Relaxed structures: I4/m Nb4N5(100) on P3121 BiPO4(10-10)

3 cells of Nb4N5(100) on 2 of BiPO4(10-10), with [010] along [1-210]; the film is strained by +1.3% and +0.5% in the plane and −0.3% along its normal. The learned potential PET-MAD placed the film on the substrate, for up to three pairs of terminations. DFT then relaxed up to 6 Å on each side of the interface, with the rest of the substrate held and the rest of the film rigid, and the same atoms of each slab alone.

The interface (18 Bi, 60 N, 48 Nb, 72 O and 18 P atoms), relaxed in r2SCAN+rVV10:
216
Lattice="0 6.9527 0 -12.8877 0 0 0 0 44.8" pbc="T T F"
O -9.736 1.687 6.927
O -3.292 1.687 6.927
O -7.734 0.032 7.215
O -1.29 0.032 7.215
P -8.601 1.02 7.908
P -2.158 1.02 7.908
Bi -11.418 1.081 8.101
Bi -4.974 1.081 8.101
O -7.662 2.151 8.467
O -1.218 2.151 8.467
O -9.681 4.658 8.965
O -3.237 4.658 8.965
O -9.541 0.531 9.089
O -3.097 0.531 9.089
O -11.636 2.928 9.194
O -5.192 2.928 9.194
Bi -7.643 3.725 9.934
Bi -1.199 3.725 9.934
P -10.609 3.914 9.936
P -4.165 3.914 9.936
O -9.613 3.066 10.811
O -3.17 3.066 10.811
O -11.534 4.788 10.803
O -5.09 4.788 10.803
O -7.265 1.937 11.297
O -0.821 1.937 11.297
O -12.072 0.257 12.232
O -5.628 0.257 12.232
O -7.555 4.829 12.152
O -1.111 4.829 12.152
P -6.444 1.528 12.54
P 0 1.528 12.54
Bi -9.666 1.666 12.78
Bi -3.222 1.666 12.78
O -11.86 2.611 12.915
O -5.416 2.611 12.915
O -9.619 6.088 12.895
O -3.176 6.088 12.895
Bi -11.814 5.143 13.03
Bi -5.37 5.143 13.03
P -8.592 5.004 13.27
P -2.148 5.004 13.27
O -9.434 3.75 13.548
O -2.99 3.75 13.548
O -7.471 1.31 13.666
O -1.028 1.31 13.666
O -7.75 5.39 14.494
O -1.306 5.39 14.494
O -9.898 1.289 14.969
O -3.454 1.289 14.969
O -11.767 6.508 15.164
O -5.323 6.508 15.164
Bi -7.518 0.144 15.915
Bi -1.074 0.144 15.915
P -10.74 0.421 15.915
P -4.296 0.421 15.915
O -9.712 6.508 16.667
O -3.268 6.508 16.667
O -11.582 1.289 16.862
O -5.138 1.289 16.862
O -7.286 5.39 17.337
O -0.842 5.39 17.337
O -7.564 1.31 18.165
O -1.12 1.31 18.165
O -12.046 3.75 18.283
O -5.602 3.75 18.283
P -6.444 5.004 18.561
P 0 5.004 18.561
Bi -9.666 5.143 18.801
Bi -3.222 5.143 18.801
O -9.619 2.611 18.916
O -3.176 2.611 18.916
O -11.86 6.088 18.936
O -5.416 6.088 18.936
Bi -11.814 1.666 19.051
Bi -5.37 1.666 19.051
P -2.146 1.528 19.302
P -8.544 1.559 19.331
O -9.389 0.294 19.633
O -2.991 0.258 19.569
O -7.501 4.822 19.656
O -1.04 4.799 19.703
O -7.598 2.03 20.426
O -1.353 1.926 20.55
O -11.913 3.272 20.863
O -3.201 4.51 21.034
O -10.009 4.889 21.136
O -5.387 3.476 21.694
P -10.802 3.763 21.805
Bi -0.998 3.792 21.858
O -9.795 2.667 22.131
Bi -7.543 3.991 22.093
P -4.065 3.995 22.204
O -6.499 6.237 22.201
O -11.967 0.736 22.294
O -1.058 6.107 22.646
O -7.63 1.476 22.988
O -3.261 2.941 23.001
O -11.669 4.192 23.024
Bi -9.791 0.687 23.216
P -0.085 0.168 23.27
P -6.732 0.278 23.313
Bi -3.277 0.301 23.315
O -4.067 5.136 23.264
O -0.983 1.331 23.819
O -5.453 0.934 23.9
O -7.493 6.434 24.476
O -12.156 6.457 24.464
N -1.207 4.143 25.014
N -9.742 4.203 25.04
N -5.573 4.048 25.055
Nb -3.476 4.078 25.115
Nb -11.825 4.163 25.143
Nb -7.638 4.096 25.22
N -3.359 2.173 25.69
N -11.928 2.255 25.681
N -7.655 2.173 25.755
Nb -9.806 2.186 25.903
Nb -1.193 2.189 25.872
Nb -5.519 2.128 25.956
N -1.195 0.053 26.438
N -5.495 0.009 26.502
N -9.806 0.052 26.467
Nb -7.673 0.211 26.458
Nb -11.963 0.324 26.477
Nb -3.306 0.259 26.46
Nb -1.222 4.877 26.991
N -11.967 5.101 27.037
N -3.331 5.064 27.018
Nb -9.832 4.827 27.107
Nb -5.45 4.865 27.059
N -7.658 5.105 27.106
N -9.797 2.931 27.848
N -5.5 2.889 27.822
N -1.209 2.945 27.786
N -3.352 0.748 28.504
N -11.949 0.759 28.492
N -7.651 0.759 28.498
Nb -5.491 0.843 28.538
Nb -9.784 0.946 28.483
Nb -1.234 0.926 28.461
N -1.204 5.756 29.115
N -5.508 5.724 29.156
N -9.8 5.759 29.161
Nb -11.934 5.644 29.283
Nb -7.687 5.666 29.293
Nb -3.334 5.652 29.298
Nb -5.498 3.641 29.726
Nb -1.212 3.662 29.734
Nb -9.799 3.664 29.794
N -3.357 3.547 29.873
N -11.955 3.553 29.879
N -7.642 3.553 29.88
Nb -11.948 1.417 30.522
Nb -7.652 1.417 30.522
Nb -3.356 1.417 30.522
N -9.8 1.597 30.591
N -5.504 1.597 30.591
N -1.208 1.597 30.591
N -11.948 6.399 31.232
N -7.652 6.399 31.232
N -3.356 6.399 31.232
N -9.8 4.249 31.873
N -5.504 4.249 31.873
N -1.208 4.249 31.873
Nb -11.947 4.43 31.943
Nb -7.652 4.43 31.943
Nb -3.356 4.43 31.943
N -11.947 2.283 32.553
N -7.652 2.283 32.553
N -3.356 2.283 32.553
Nb -9.8 2.188 32.71
Nb -5.504 2.188 32.71
Nb -1.208 2.188 32.71
N -9.8 0.11 33.198
N -5.504 0.11 33.198
N -1.208 0.11 33.198
Nb -11.947 0.177 33.191
Nb -7.651 0.177 33.191
Nb -3.355 0.177 33.191
Nb -9.798 5.071 33.865
Nb -5.502 5.071 33.865
Nb -1.206 5.071 33.865
N -11.948 5.108 34.005
N -7.652 5.108 34.005
N -3.356 5.108 34.005
N -9.799 2.974 34.654
N -5.503 2.974 34.654
N -1.207 2.974 34.654
Nb -9.797 0.881 35.301
Nb -5.501 0.881 35.301
Nb -1.205 0.881 35.301
N -11.944 0.819 35.35
N -7.648 0.819 35.35
N -3.353 0.819 35.35
N -9.797 5.734 35.989
N -5.502 5.734 35.989
N -1.206 5.734 35.989
Nb -9.797 3.634 36.439
Nb -5.502 3.634 36.439
Nb -1.206 3.634 36.439
Nb -11.945 5.718 36.371
Nb -7.649 5.718 36.371
Nb -3.353 5.718 36.371
N -11.943 3.691 36.891
N -7.647 3.691 36.891
N -3.351 3.691 36.891
Nb -11.946 1.575 37.185
Nb -7.65 1.575 37.185
Nb -3.354 1.575 37.185
N -9.798 1.734 37.293
N -5.502 1.734 37.293
N -1.206 1.734 37.293
N -11.944 6.702 37.916
N -7.648 6.702 37.916
N -3.352 6.702 37.916

The strained slab of I4/m Nb4N5(100) alone (60 N and 48 Nb atoms), relaxed in r2SCAN+rVV10:
108
Lattice="0 6.9527 0 -12.8877 0 0 0 0 25.92" pbc="T T F"
N -9.857 4.144 6.524
N -5.561 4.144 6.524
N -1.265 4.144 6.524
Nb -12.005 4.111 6.796
Nb -7.709 4.111 6.796
Nb -3.413 4.111 6.796
N -12.005 2.121 7.039
N -7.709 2.121 7.039
N -3.413 2.121 7.04
Nb -9.857 2.215 7.472
Nb -5.561 2.215 7.472
Nb -1.265 2.215 7.472
N -9.856 0.091 7.759
N -5.561 0.091 7.759
N -1.264 0.091 7.759
Nb -12.004 0.234 7.971
Nb -7.708 0.234 7.971
Nb -3.413 0.234 7.972
Nb -9.855 5.078 8.5
Nb -5.558 5.078 8.5
Nb -1.263 5.078 8.5
N -12.004 4.982 8.592
N -7.707 4.982 8.592
N -3.412 4.982 8.592
N -9.857 2.9 9.29
N -5.561 2.9 9.29
N -1.265 2.9 9.29
N -12.004 0.694 9.949
N -7.708 0.695 9.949
N -3.412 0.694 9.949
Nb -9.855 0.814 9.985
Nb -5.56 0.813 9.985
Nb -1.264 0.813 9.985
N -9.859 5.708 10.639
N -5.563 5.708 10.639
N -1.267 5.708 10.639
Nb -12.008 5.602 10.751
Nb -7.712 5.602 10.751
Nb -3.416 5.602 10.751
Nb -9.857 3.612 11.191
Nb -5.561 3.612 11.191
Nb -1.265 3.612 11.191
N -12.005 3.511 11.352
N -7.709 3.511 11.352
N -3.413 3.511 11.352
Nb -12.005 1.379 11.98
Nb -7.71 1.379 11.98
Nb -3.414 1.379 11.98
N -9.857 1.559 12.05
N -5.561 1.559 12.05
N -1.266 1.559 12.05
N -12.005 6.362 12.691
N -7.71 6.362 12.691
N -3.414 6.362 12.691
N -9.857 4.212 13.332
N -5.561 4.212 13.332
N -1.266 4.212 13.332
Nb -12.005 4.392 13.402
Nb -7.709 4.392 13.402
Nb -3.413 4.392 13.402
N -12.005 2.245 14.012
N -7.709 2.245 14.012
N -3.413 2.245 14.012
Nb -9.857 2.15 14.168
Nb -5.561 2.15 14.168
Nb -1.266 2.15 14.168
Nb -12.005 0.139 14.65
Nb -7.709 0.139 14.65
Nb -3.413 0.139 14.65
N -9.858 0.072 14.657
N -5.562 0.072 14.657
N -1.266 0.072 14.657
Nb -9.856 5.033 15.324
Nb -5.56 5.033 15.324
Nb -1.264 5.033 15.324
N -12.005 5.07 15.463
N -7.709 5.07 15.463
N -3.413 5.07 15.463
N -9.856 2.936 16.113
N -5.56 2.936 16.113
N -1.264 2.936 16.113
N -12.002 0.781 16.809
Nb -9.855 0.843 16.76
N -7.706 0.781 16.809
Nb -5.559 0.843 16.76
N -3.41 0.781 16.809
Nb -1.263 0.843 16.76
N -9.855 5.696 17.448
N -5.559 5.696 17.448
N -1.263 5.696 17.448
Nb -12.003 5.68 17.83
Nb -7.707 5.68 17.83
Nb -3.411 5.68 17.83
Nb -9.855 3.596 17.898
Nb -5.559 3.596 17.898
Nb -1.263 3.596 17.898
N -12.001 3.654 18.35
N -7.705 3.654 18.35
N -3.409 3.654 18.35
Nb -12.004 1.537 18.644
Nb -7.708 1.537 18.644
Nb -3.412 1.537 18.644
N -9.855 1.696 18.751
N -5.559 1.696 18.751
N -1.264 1.696 18.751
N -12.002 6.664 19.374
N -7.706 6.664 19.374
N -3.41 6.664 19.374

The strained slab of I4/m Nb4N5(100) alone (60 N and 48 Nb atoms), relaxed in r2SCAN+rVV10:
108
Lattice="0 6.9527 0 -12.8877 0 0 0 0 26.88" pbc="T T F"
N -12.021 3.713 6.901
N -7.73 3.715 6.903
N -3.433 3.709 6.899
Nb -1.286 3.75 7.114
Nb -9.877 3.752 7.114
Nb -5.577 3.751 7.114
N -9.876 5.679 7.549
N -5.581 5.685 7.547
N -1.284 5.688 7.547
Nb -12.031 5.76 7.772
Nb -7.724 5.764 7.773
Nb -3.43 5.753 7.769
N -12.026 0.814 8.198
N -7.728 0.816 8.198
N -3.432 0.811 8.197
Nb -12.024 2.592 8.884
Nb -7.728 2.594 8.885
Nb -3.432 2.589 8.882
N -9.876 2.979 8.927
N -5.58 2.979 8.927
N -1.285 2.978 8.927
N -12.023 4.93 9.661
N -7.729 4.93 9.662
N -3.433 4.93 9.659
Nb -9.875 5.096 9.758
Nb -5.582 5.097 9.757
Nb -1.283 5.097 9.757
Nb -12.026 0.115 10.22
Nb -7.728 0.115 10.22
Nb -3.433 0.114 10.22
N -9.877 0.174 10.426
N -5.58 0.174 10.426
N -1.285 0.174 10.426
N -12.024 2.188 11.035
N -7.728 2.188 11.036
N -3.432 2.189 11.035
Nb -9.876 2.315 10.991
Nb -5.579 2.315 10.99
Nb -1.285 2.315 10.99
N -9.875 4.319 11.74
N -5.58 4.319 11.739
N -1.283 4.319 11.739
Nb -9.876 6.284 12.44
Nb -5.58 6.284 12.44
Nb -1.284 6.284 12.44
N -12.024 6.464 12.37
N -7.728 6.464 12.37
N -3.432 6.464 12.37
N -9.876 1.478 13.05
N -5.58 1.478 13.05
N -1.284 1.478 13.05
Nb -12.024 1.574 13.206
Nb -7.728 1.574 13.206
Nb -3.432 1.574 13.206
Nb -9.876 3.578 13.674
Nb -5.58 3.578 13.674
Nb -1.284 3.578 13.674
N -12.024 3.673 13.831
N -7.728 3.673 13.831
N -3.432 3.673 13.831
Nb -12.024 5.821 14.441
Nb -7.728 5.821 14.441
Nb -3.432 5.821 14.441
N -9.876 5.641 14.51
N -5.58 5.641 14.51
N -1.284 5.641 14.51
N -12.027 0.827 15.134
N -7.732 0.827 15.134
N -3.436 0.827 15.134
Nb -12.025 2.794 15.867
Nb -7.729 2.794 15.867
Nb -3.433 2.794 15.867
N -9.876 2.938 15.863
N -5.58 2.938 15.863
N -1.284 2.938 15.863
N -12.023 4.943 16.447
N -7.727 4.943 16.447
N -3.431 4.943 16.447
Nb -9.873 5.018 16.536
Nb -5.577 5.018 16.536
Nb -1.281 5.018 16.536
Nb -12.023 0.052 17.103
Nb -7.727 0.052 17.103
Nb -3.431 0.052 17.103
N -9.876 0.172 17.221
N -5.58 0.172 17.221
N -1.285 0.172 17.221
N -12.023 2.188 17.931
N -7.728 2.188 17.931
N -3.432 2.188 17.931
Nb -9.876 2.523 18.026
Nb -5.58 2.523 18.026
Nb -1.285 2.523 18.026
N -9.877 4.334 18.61
N -5.581 4.334 18.61
N -1.285 4.334 18.61
Nb -9.88 6.336 19.066
Nb -5.584 6.336 19.066
Nb -1.288 6.336 19.066
N -12.025 6.414 19.264
N -7.729 6.414 19.264
N -3.433 6.414 19.264
Nb -12.021 1.377 19.723
Nb -7.725 1.377 19.723
Nb -3.429 1.377 19.723
N -9.876 1.437 19.933
N -5.58 1.437 19.933
N -1.284 1.437 19.933

The interface (18 Bi, 60 N, 48 Nb, 72 O and 18 P atoms), relaxed in r2SCAN+rVV10:
216
Lattice="0 6.9527 0 -12.8877 0 0 0 0 44.8" pbc="T T F"
O -9.736 1.687 6.609
O -3.292 1.687 6.609
O -7.734 0.032 6.898
O -1.29 0.032 6.898
P -8.601 1.02 7.591
P -2.158 1.02 7.591
Bi -11.418 1.081 7.784
Bi -4.974 1.081 7.784
O -7.662 2.151 8.15
O -1.218 2.151 8.15
O -9.681 4.658 8.648
O -3.237 4.658 8.648
O -9.541 0.531 8.771
O -3.097 0.531 8.771
O -11.636 2.928 8.877
O -5.192 2.928 8.877
Bi -7.643 3.725 9.617
Bi -1.199 3.725 9.617
P -10.609 3.914 9.618
P -4.165 3.914 9.618
O -9.613 3.066 10.494
O -3.17 3.066 10.494
O -11.534 4.788 10.485
O -5.09 4.788 10.485
O -7.265 1.937 10.979
O -0.821 1.937 10.979
O -7.555 4.829 11.835
O -1.111 4.829 11.835
O -12.072 0.257 11.915
O -5.628 0.257 11.915
P -6.444 1.528 12.222
P 0 1.528 12.222
Bi -9.666 1.666 12.463
Bi -3.222 1.666 12.463
O -11.86 2.611 12.597
O -5.416 2.611 12.597
O -9.619 6.088 12.578
O -3.176 6.088 12.578
Bi -11.814 5.143 12.712
Bi -5.37 5.143 12.712
P -8.592 5.004 12.952
P -2.148 5.004 12.952
O -9.434 3.75 13.23
O -2.99 3.75 13.23
O -7.471 1.31 13.348
O -1.028 1.31 13.348
O -7.75 5.39 14.177
O -1.306 5.39 14.177
O -9.898 1.289 14.651
O -3.454 1.289 14.651
O -11.767 6.508 14.847
O -5.323 6.508 14.847
Bi -7.518 0.144 15.598
Bi -1.074 0.144 15.598
P -10.74 0.421 15.598
P -4.296 0.421 15.598
O -9.712 6.508 16.349
O -3.268 6.508 16.349
O -11.582 1.289 16.545
O -5.138 1.289 16.545
O -7.286 5.39 17.019
O -0.842 5.39 17.019
O -7.564 1.31 17.848
O -1.12 1.31 17.848
O -12.046 3.75 17.966
O -5.602 3.75 17.966
P -6.444 5.004 18.244
P 0 5.004 18.244
Bi -9.666 5.143 18.484
Bi -3.222 5.143 18.484
O -9.619 2.611 18.599
O -3.176 2.611 18.599
O -11.86 6.088 18.618
O -5.416 6.088 18.618
Bi -11.814 1.666 18.733
Bi -5.37 1.666 18.733
P -8.587 1.533 18.977
P -2.145 1.537 18.977
O -9.416 0.275 19.261
O -2.967 0.271 19.275
O -7.48 4.746 19.363
O -1.016 4.783 19.401
O -7.707 1.962 20.169
O -1.305 1.988 20.183
O -3.347 4.706 20.611
O -10.011 4.811 20.651
O -11.862 3.055 20.793
O -5.255 3.08 21.064
Bi -0.997 3.733 21.508
P -4.548 4.399 21.544
Bi -7.419 3.575 21.631
P -10.877 3.991 21.606
O -5.617 5.434 21.667
O -0.002 0.527 22.397
O -9.865 3.096 22.382
O -11.85 4.712 22.519
O -8.988 0.213 22.644
O -6.935 1.774 22.851
O -3.775 4.137 22.875
O -2.017 1.883 23.009
P -7.815 0.682 23.475
P -1.023 0.726 23.472
Bi -10.701 1.596 23.883
O -1.899 6.492 23.942
O -6.888 6.513 23.998
Bi -3.795 2.529 24.199
O -0.249 1.294 24.72
O -8.557 1.361 24.727
N -6.42 3.623 25.277
N -10.812 3.458 25.358
N -2.36 3.563 25.379
Nb -6.624 5.54 25.776
N -0.046 5.542 25.883
N -8.728 5.571 25.898
Nb -2.143 5.568 25.875
N -4.39 5.68 25.913
Nb -10.843 5.349 26.025
N -10.821 0.6 26.332
N -6.506 0.607 26.576
N -2.296 0.613 26.553
Nb -8.601 0.608 26.742
Nb -0.134 0.603 26.683
Nb -4.458 0.519 26.856
Nb -6.556 2.704 26.879
Nb -10.849 2.546 27.069
Nb -2.175 2.597 27.092
N -8.675 2.713 27.308
N -4.401 2.69 27.275
N -0.086 2.718 27.31
N -10.835 4.698 27.885
N -6.498 4.711 27.868
N -2.281 4.729 27.903
Nb -8.584 4.823 27.915
Nb -4.419 4.752 27.882
Nb -0.174 4.896 27.928
N -8.676 6.852 28.622
N -0.086 6.866 28.616
N -4.41 6.854 28.666
Nb -0.104 1.885 29.35
N -10.824 2.071 29.252
N -6.538 2.093 29.26
N -2.25 2.084 29.259
Nb -8.634 1.928 29.363
Nb -4.431 2.057 29.409
N -8.716 4.015 30.01
N -4.384 4.026 30.014
N -0.074 4.007 29.992
Nb -10.844 4.103 30.064
Nb -6.595 4.119 30.068
Nb -2.172 4.12 30.063
Nb -8.68 6.114 30.537
Nb -4.394 6.075 30.54
Nb -0.099 6.112 30.556
N -10.835 6.21 30.727
N -6.539 6.21 30.727
N -2.243 6.21 30.727
Nb -10.835 1.404 31.337
Nb -6.539 1.404 31.337
Nb -2.243 1.404 31.337
N -8.687 1.225 31.407
N -4.391 1.225 31.407
N -0.095 1.225 31.407
N -10.835 3.375 32.048
N -6.539 3.375 32.048
N -2.243 3.375 32.048
N -8.687 5.525 32.689
N -4.391 5.525 32.689
N -0.095 5.525 32.689
Nb -10.835 5.344 32.758
Nb -6.539 5.344 32.758
Nb -2.243 5.344 32.758
N -10.834 0.558 33.36
N -6.539 0.558 33.36
N -2.243 0.558 33.36
Nb -8.685 0.648 33.496
Nb -4.389 0.648 33.496
Nb -0.093 0.648 33.496
Nb -10.834 2.643 34.024
Nb -6.538 2.643 34.024
Nb -2.243 2.643 34.024
N -8.686 2.7 34.042
N -4.391 2.7 34.042
N -0.095 2.7 34.042
Nb -8.684 4.711 34.696
Nb -4.388 4.711 34.696
Nb -0.093 4.711 34.696
N -10.832 4.761 34.802
N -6.536 4.761 34.802
N -2.24 4.761 34.802
N -8.685 6.842 35.435
N -4.389 6.842 35.435
N -0.093 6.842 35.435
N -10.83 1.969 36.179
Nb -8.684 2.002 36.161
N -6.534 1.969 36.179
Nb -4.388 2.002 36.161
N -2.238 1.969 36.179
Nb -0.092 2.002 36.161
Nb -10.831 4.182 36.691
Nb -6.535 4.182 36.691
Nb -2.239 4.182 36.691
N -8.683 4.056 36.908
N -4.387 4.056 36.908
N -0.091 4.056 36.908
Nb -8.683 6.17 37.23
Nb -4.387 6.17 37.23
Nb -0.091 6.17 37.23
N -10.83 6.085 37.581
N -6.534 6.085 37.581
N -2.238 6.085 37.581
Nb -10.829 1.069 37.965
Nb -6.534 1.069 37.965
Nb -2.238 1.069 37.965
N -8.683 1.122 38.188
N -4.387 1.122 38.188
N -0.091 1.122 38.188

The strained slab of I4/m Nb4N5(100) alone (60 N and 48 Nb atoms), relaxed in r2SCAN+rVV10:
108
Lattice="0 6.9527 0 -12.8877 0 0 0 0 25.92" pbc="T T F"
N -10.86 3.659 6.529
N -6.564 3.659 6.529
N -2.268 3.659 6.529
N -8.711 5.654 7.089
N -4.415 5.653 7.09
N -0.12 5.653 7.09
Nb -10.86 5.508 7.227
Nb -6.564 5.508 7.227
Nb -2.268 5.508 7.227
N -10.859 0.625 7.622
N -6.564 0.625 7.622
N -2.268 0.625 7.622
Nb -8.711 0.583 8.009
Nb -4.416 0.583 8.009
Nb -0.12 0.583 8.009
Nb -10.859 2.678 8.059
Nb -6.564 2.678 8.059
Nb -2.268 2.678 8.059
N -8.712 2.698 8.453
N -4.416 2.698 8.453
N -0.12 2.698 8.453
N -10.859 4.706 9.099
Nb -8.712 4.747 9.068
N -6.564 4.706 9.099
Nb -4.416 4.747 9.068
N -2.268 4.706 9.099
Nb -0.12 4.747 9.068
N -8.711 6.871 9.809
N -4.416 6.871 9.809
N -0.12 6.871 9.809
N -10.859 2.105 10.446
N -6.563 2.105 10.446
N -2.267 2.105 10.446
Nb -8.712 2.011 10.578
Nb -4.416 2.011 10.578
Nb -0.12 2.011 10.578
N -8.711 4.032 11.201
N -4.415 4.032 11.201
N -0.12 4.032 11.201
Nb -10.859 4.107 11.286
Nb -6.563 4.107 11.286
Nb -2.267 4.107 11.286
Nb -8.711 6.109 11.726
Nb -4.416 6.109 11.726
Nb -0.12 6.109 11.726
N -10.859 6.215 11.912
N -6.564 6.215 11.912
N -2.268 6.215 11.912
Nb -10.859 1.409 12.522
Nb -6.564 1.409 12.522
Nb -2.268 1.409 12.522
N -8.711 1.23 12.591
N -4.415 1.23 12.591
N -0.12 1.23 12.591
N -10.859 3.38 13.232
N -6.564 3.38 13.232
N -2.268 3.38 13.232
Nb -10.859 5.35 13.943
Nb -6.563 5.35 13.943
Nb -2.268 5.35 13.943
N -8.711 5.53 13.873
N -4.415 5.53 13.873
N -0.12 5.53 13.873
N -10.859 0.564 14.544
N -6.563 0.564 14.544
N -2.267 0.564 14.544
Nb -8.709 0.653 14.681
Nb -4.413 0.653 14.681
Nb -0.117 0.653 14.681
Nb -10.859 2.648 15.209
Nb -6.563 2.648 15.209
Nb -2.267 2.648 15.209
N -8.711 2.705 15.226
N -4.415 2.705 15.226
N -0.119 2.705 15.226
Nb -8.709 4.716 15.881
Nb -4.413 4.716 15.881
Nb -0.117 4.716 15.881
N -10.857 4.766 15.986
N -6.561 4.766 15.986
N -2.265 4.766 15.986
N -8.709 6.847 16.62
N -4.413 6.847 16.62
N -0.117 6.847 16.62
Nb -8.708 2.007 17.346
Nb -4.412 2.007 17.346
Nb -0.116 2.007 17.346
N -10.854 1.974 17.363
N -6.558 1.974 17.363
N -2.262 1.974 17.363
Nb -10.855 4.188 17.875
Nb -6.56 4.188 17.875
Nb -2.264 4.188 17.875
N -8.707 4.061 18.093
N -4.411 4.061 18.093
N -0.115 4.061 18.093
Nb -8.707 6.175 18.415
Nb -4.411 6.175 18.415
Nb -0.115 6.175 18.415
N -10.854 6.09 18.766
N -6.558 6.09 18.766
N -2.262 6.09 18.766
Nb -10.854 1.075 19.149
Nb -6.558 1.075 19.149
Nb -2.262 1.075 19.149
N -8.707 1.127 19.372
N -4.411 1.127 19.372
N -0.115 1.127 19.372
